Relaxed surfaces of Al4Co2O9 (P-3c1)

Miller indices refer to the conventional cell with roughly a = 4.8 Å, c = 12.9 Å. A slab's termination, or an adsorbate's site, needn't be the most stable one. Unless it was free, the lattice is the bulk crystal's, which may come from another functional.

A (0001) slab (8 Al, 4 Co and 18 O atoms), relaxed in r2SCAN with the first 11 atoms held:
30
Lattice="4.7616 0 0 -2.3808 4.1237 0 0 0 26.665" pbc="T T F"
Al 0 2.749 11.421
O 3.087 0.114 12.242
O 0.935 1.393 12.242
O 3.12 2.617 12.242
Co 0 0 13.153
Al 2.381 1.375 13.512
O 1.47 0 14.407
O -0.735 1.273 14.407
O 1.646 2.85 14.407
Al 0 2.749 15.301
Co 0 0 15.66
Al 2.381 1.375 7.83
O 0.685 1.34 7.896
O -1.563 2.86 7.896
O 0.878 4.047 7.896
Al 0 2.749 8.807
Co 0 0 9.041
O -0.76 1.489 10.057
O 1.471 2.721 10.057
O -0.711 4.037 10.057
Al 2.381 1.375 10.918
O 0.757 1.504 16.577
O -1.457 2.716 16.577
O 0.7 4.028 16.577
Al 2.381 1.375 17.516
Al 0 2.749 17.849
O 1.646 0.053 18.732
O 3.893 1.399 18.732
O 1.603 2.672 18.732
Co 0 0 19.275

A (0001) slab (8 Al, 4 Co and 18 O atoms), relaxed in r2SCAN:
30
Lattice="4.7616 0 0 -2.3808 4.1237 0 0 0 26.493" pbc="T T F"
Al 0 2.749 7.685
O 1.574 0.113 7.81
O 3.877 1.307 7.81
O 1.691 2.704 7.81
Co 0 0 8.785
Al 2.381 1.375 8.924
O 3.259 0 9.976
O 0.751 1.301 9.976
O -1.63 2.823 9.976
Al 0 2.749 10.91
Co 0 0 11.241
O -0.733 1.502 12.162
O 1.446 2.737 12.162
O -0.713 4.008 12.162
Al 2.381 1.375 12.967
Al 0 2.749 13.526
O 3.094 0.116 14.331
O 0.934 1.386 14.331
O 3.114 2.621 14.331
Co 0 0 15.252
Al 2.381 1.375 15.584
O 1.502 0 16.517
O -0.751 1.301 16.517
O 1.63 2.823 16.517
Al 0 2.749 17.569
Co 0 0 17.709
O 0.69 1.42 18.683
O -1.496 2.817 18.683
O 0.807 4.011 18.683
Al 2.381 1.375 18.808

A (01-12) slab (24 Al, 12 Co and 54 O atoms), relaxed in r2SCAN:
90
Lattice="4.7616 0 0 0 15.3989 0 0 0 23.1354" pbc="T T F"
O 1.591 4.36 7.045
O 0.79 12.06 7.045
O 0.76 1.806 7.071
O 0.708 6.92 7.068
O 1.62 9.506 7.071
O 1.673 14.62 7.068
Co 2.28 6.041 7.448
Co 0.101 13.741 7.448
Al 2.248 0.949 7.487
Al 0.1 3.449 7.511
Al 0.133 8.648 7.487
Al 2.28 11.149 7.511
O 3.307 2.408 7.955
O 3.833 4.941 7.994
O 3.32 7.575 8.031
O 3.836 10.107 7.955
O 3.31 12.641 7.994
O 3.823 15.274 8.031
Co 2.37 3.91 8.716
Al 4.724 6.434 8.712
Co 0.011 11.609 8.716
Al 2.419 14.133 8.712
Al 4.745 1.269 8.782
Al 2.397 8.969 8.782
O 1.648 5.646 9.145
O 0.733 13.346 9.145
O 1.626 0.498 9.193
O 0.703 3.083 9.212
O 0.755 8.198 9.193
O 1.678 10.782 9.212
O 4.032 1.359 10.487
O 3.126 3.94 10.512
O 4.024 6.485 10.461
O 3.111 9.058 10.487
O 4.017 11.639 10.512
O 3.119 14.184 10.461
Co 2.37 0.521 10.91
Al 4.752 3.174 10.874
Al 2.401 5.672 10.894
Co 0.011 8.221 10.91
Al 2.391 10.874 10.874
Al 4.741 13.372 10.894
O 0.947 4.602 11.532
O 1.434 12.302 11.532
O 1.434 2.023 11.603
O 1.484 7.163 11.568
O 0.947 9.723 11.603
O 0.896 14.862 11.568
Al 4.741 0.953 12.241
Co 0.011 6.104 12.225
Al 2.401 8.653 12.241
Co 2.37 13.804 12.225
Al 2.391 3.451 12.261
Al 4.752 11.151 12.261
O 4.017 2.686 12.623
O 3.111 5.267 12.648
O 3.126 10.386 12.623
O 4.032 12.966 12.648
O 3.119 0.141 12.675
O 4.024 7.84 12.675
O 1.678 3.543 13.923
O 0.755 6.128 13.943
O 0.703 11.243 13.923
O 1.626 13.827 13.943
O 0.733 0.98 13.99
O 1.648 8.679 13.99
Al 2.419 0.192 14.423
Co 0.011 2.716 14.419
Al 2.397 5.356 14.353
Al 4.724 7.891 14.423
Co 2.37 10.416 14.419
Al 4.745 13.056 14.353
O 3.31 1.685 15.141
O 3.32 6.75 15.105
O 3.833 9.384 15.141
O 3.823 14.45 15.105
O 3.836 4.218 15.181
O 3.307 11.918 15.181
Al 2.28 3.176 15.625
Al 0.133 5.677 15.648
Al 0.1 10.876 15.625
Al 2.248 13.377 15.648
Co 0.101 0.584 15.687
Co 2.28 8.284 15.687
O 0.79 2.265 16.09
O 1.62 4.819 16.064
O 0.708 7.405 16.068
O 1.591 9.965 16.09
O 0.76 12.519 16.064
O 1.673 15.104 16.068

A (01-13) slab (32 Al, 16 Co and 72 O atoms), relaxed in r2SCAN:
120
Lattice="4.7616 0 0 -2.3808 17.9486 0 0 0 27.2962" pbc="T T F"
O 3.256 3.895 6.925
O 4.052 1.427 7.523
Co -0.064 3.141 7.526
O 0.876 4.765 7.746
O 0.764 16.969 8.056
Al 2.521 0.735 8.151
O 1.527 2.267 8.326
Al 2.372 4.013 8.452
O 1.686 14.463 8.54
Al 2.262 16.236 8.614
Al -0.008 5.75 8.787
O 3.05 5.786 8.823
O -1.428 17.738 8.822
O 0.782 11.948 9.009
Co 0.098 13.687 9.067
Co 0.04 1.412 9.243
O 4.049 3.26 9.283
O -0.932 15.289 9.38
O 1.621 9.448 9.539
Al 2.269 11.171 9.642
O -1.456 12.71 9.837
Al -0.002 16.807 9.825
O 3.119 0.705 9.9
O 0.71 6.919 9.883
Al 0.112 8.763 10.121
Al 2.415 14.313 10.246
O -0.938 10.234 10.289
O 1.598 4.378 10.393
O 1.637 16.124 10.384
Co 2.385 6.129 10.509
Co 0.008 11.855 10.739
O 0.738 13.624 10.838
O 3.368 7.761 10.851
O 0.761 1.826 11.02
Al 0.011 3.553 11.002
O 3.859 5.219 11.341
Al 2.404 9.274 11.313
O 1.672 11.119 11.387
Al 2.392 1.15 11.484
O -0.709 17.242 11.494
Al -0.011 6.79 11.822
O 0.771 8.555 11.837
O 3.319 2.69 11.877
O -1.641 14.708 11.967
Co 2.388 16.503 12.049
Co 2.363 4.307 12.227
O 1.632 6.093 12.313
O 3.837 0.175 12.448
O -0.746 12.229 12.498
Al -0.008 13.999 12.526
Al 0.018 1.7 12.84
O 0.705 3.566 12.806
O 0.911 15.59 12.906
O 3.108 9.686 12.963
Al 2.391 11.547 12.995
O 1.655 1.016 13.342
Al 0.015 17.193 13.28
O 1.438 13.075 13.373
O -0.761 7.169 13.455
Co 0.004 8.95 13.546
Co 2.377 14.683 13.75
O -1.62 16.464 13.841
O 0.943 10.558 13.923
O 3.107 4.668 13.954
Al 2.366 6.44 14.016
Al -0.01 12.086 14.301
O -0.727 13.947 14.333
O 1.47 8.043 14.39
O 4.057 2.118 14.49
Al -0.018 3.985 14.456
O 0.925 5.51 14.849
Al 2.389 9.634 14.77
O 3.127 11.404 14.799
O 0.749 17.54 14.983
Co 2.398 1.378 15.069
Co -0.007 7.13 15.247
O -0.74 8.925 15.33
O 1.443 2.995 15.42
O 1.61 15.078 15.459
Al 2.391 16.843 15.474
Al 2.37 4.535 15.812
O 3.09 6.391 15.802
O 0.709 12.514 15.909
O 0.902 0.466 15.955
Al -0.024 14.359 15.983
Al -0.011 2.132 16.294
O 4.001 3.858 16.276
O -0.987 15.872 16.445
O 1.643 10.009 16.458
Co 2.373 11.778 16.557
Co -0.004 17.504 16.787
O 3.164 1.306 16.903
O 0.744 7.509 16.912
O -1.442 13.399 17.007
Al -0.034 9.32 17.05
Al 2.269 14.87 17.175
O 1.642 4.979 17.396
O 1.67 16.714 17.413
Al 2.383 6.826 17.471
O -0.925 10.924 17.459
Al 0.112 12.462 17.655
O 0.76 14.185 17.757
O 3.312 8.344 17.916
O 0.712 2.424 18.014
Co -0.04 4.272 18.053
Co 2.283 9.947 18.229
O 1.599 11.685 18.287
O 3.809 5.895 18.475
O -0.669 17.847 18.473
Al -2.372 17.883 18.509
Al 0.118 7.398 18.682
Al 2.389 1.671 18.844
O 0.694 9.17 18.756
O 3.235 3.417 18.97
Al 2.241 4.949 19.145
O 1.617 6.664 19.241
O 3.886 0.92 19.551
Co 0.064 2.544 19.77
O 0.709 4.257 19.773
O 1.505 1.789 20.371

A (10-14) slab (40 Al, 20 Co and 90 O atoms), relaxed in r2SCAN:
150
Lattice="4.7616 0 0 0 21.0044 0 0 0 26.7852" pbc="T T F"
O 3.465 5.662 7.026
O 1.546 2.06 7.114
O 1.065 16.054 7.063
O 3.584 14.529 7.527
O 0.64 18.814 7.708
O 4.094 0.95 7.797
O 4.175 8.179 7.771
O 0.704 11.378 7.756
O 0.849 4.5 7.858
Co 0.216 2.769 7.975
Al 0.001 6.219 8.035
Co 4.61 13.29 8.003
Al 0.116 17.108 8.028
Al 2.525 4.897 8.249
Al 4.712 9.836 8.242
Al 2.181 15.44 8.245
Al 0.103 20.47 8.251
Al 2.549 1.542 8.491
Co 2.487 8.422 8.591
O 3.133 17.223 8.565
Co 2.345 19.011 8.562
O 1.678 6.74 8.727
O 3.047 10.29 8.714
Al 2.139 11.9 8.694
O 1.531 13.655 8.71
O 3.224 3.284 8.784
O 1.767 20.809 8.771
O 3.71 12.695 9.507
O 0.901 16.352 9.544
O 1 2.251 9.571
O 3.882 5.814 9.611
O 0.93 9.227 9.614
O 3.869 19.754 9.585
O 3.064 15.292 10.262
O 3.168 1.306 10.35
O 1.697 4.785 10.43
O 3.109 8.278 10.371
O 1.572 11.764 10.399
O 1.673 18.783 10.352
Al 2.396 6.474 10.524
Al 2.375 17.024 10.501
Al 2.432 3.142 10.585
Co 2.362 10.016 10.578
Al 2.333 13.667 10.6
Co 2.422 20.571 10.559
Al 0.04 1.73 11.06
Al 4.692 12.215 11.075
Co 4.732 15.781 11.099
Al 0.013 19.245 11.141
Co 0.033 5.26 11.166
Al 0.011 8.701 11.155
O 0.727 0.028 11.326
O 4.04 10.512 11.328
O 0.685 14.016 11.291
O 4.002 17.541 11.283
O 4.062 3.515 11.374
O 0.769 7.028 11.352
O 1.484 2.556 12.115
O 3.321 6.044 12.148
O 1.448 9.513 12.14
O 3.278 13.068 12.061
O 1.447 16.536 12.085
O 3.329 20.031 12.136
O 4.08 1.556 12.922
O 4.035 8.558 12.896
O 0.663 12.062 12.884
O 3.993 15.543 12.875
O 0.738 19.058 12.881
O 0.763 5.035 12.963
Al 0.033 3.323 13.13
Co 0.03 6.802 13.127
Al 4.73 13.845 13.112
Co 4.738 17.309 13.088
Al 4.75 10.387 13.168
Al 0.001 20.886 13.176
Al 2.392 8.953 13.617
Al 2.38 19.459 13.61
Co 2.404 2.031 13.697
Al 2.413 5.495 13.674
Co 2.351 12.538 13.658
Al 2.348 16.018 13.655
O 1.618 14.305 13.823
O 1.643 0.282 13.904
O 3.15 3.797 13.91
O 1.718 7.279 13.901
O 3.107 10.782 13.89
O 3.063 17.785 13.863
O 0.933 9.827 14.645
O 3.822 13.296 14.637
O 3.814 20.313 14.649
O 0.934 2.804 14.701
O 3.865 6.273 14.724
O 0.897 16.784 14.67
O 1.612 12.313 15.433
O 3.081 15.826 15.412
O 3.14 1.799 15.502
O 1.696 5.325 15.494
O 3.103 8.828 15.458
O 1.654 19.313 15.46
Al 2.368 0.096 15.644
Al 2.369 10.639 15.63
Co 2.348 14.08 15.619
Co 2.411 3.559 15.686
Al 2.45 7.125 15.71
Al 2.341 17.61 15.725
Al 0.048 5.673 16.185
Co 0.019 9.324 16.207
Al 4.71 16.198 16.2
Co 4.72 19.774 16.226
Al 0.006 2.316 16.284
Al 4.747 12.867 16.262
O 0.708 0.558 16.433
O 0.809 7.576 16.386
O 4.033 11.062 16.415
O 0.684 14.555 16.355
O 3.975 18.035 16.435
O 4.078 4.048 16.523
O 1.48 2.988 17.241
O 1.451 10.113 17.171
O 3.261 13.526 17.174
O 1.381 17.089 17.214
O 3.273 20.591 17.2
O 3.432 6.646 17.278
O 3.918 16.057 18.001
O 0.614 19.536 18.015
O 0.85 5.686 18.075
Al 0.241 7.44 18.091
O 4.095 9.05 18.071
O 0.703 12.6 18.058
Co 0.036 0.33 18.223
O 4.01 2.118 18.22
Co 4.655 10.919 18.194
Al 4.593 17.798 18.294
Al 0.2 3.901 18.541
Al 2.431 9.504 18.544
Al 4.618 14.443 18.536
Al 2.277 19.875 18.534
Al 2.265 2.233 18.757
Co 2.532 6.05 18.782
Al 2.38 13.121 18.75
Co 2.165 16.572 18.81
O 1.532 14.841 18.928
O 1.677 7.963 19.029
O 2.967 11.161 19.014
O 3.048 18.391 18.989
O 1.74 0.526 19.077
O 3.559 4.811 19.258
O 1.316 3.286 19.722
O 0.835 17.28 19.672
O 3.677 13.679 19.759
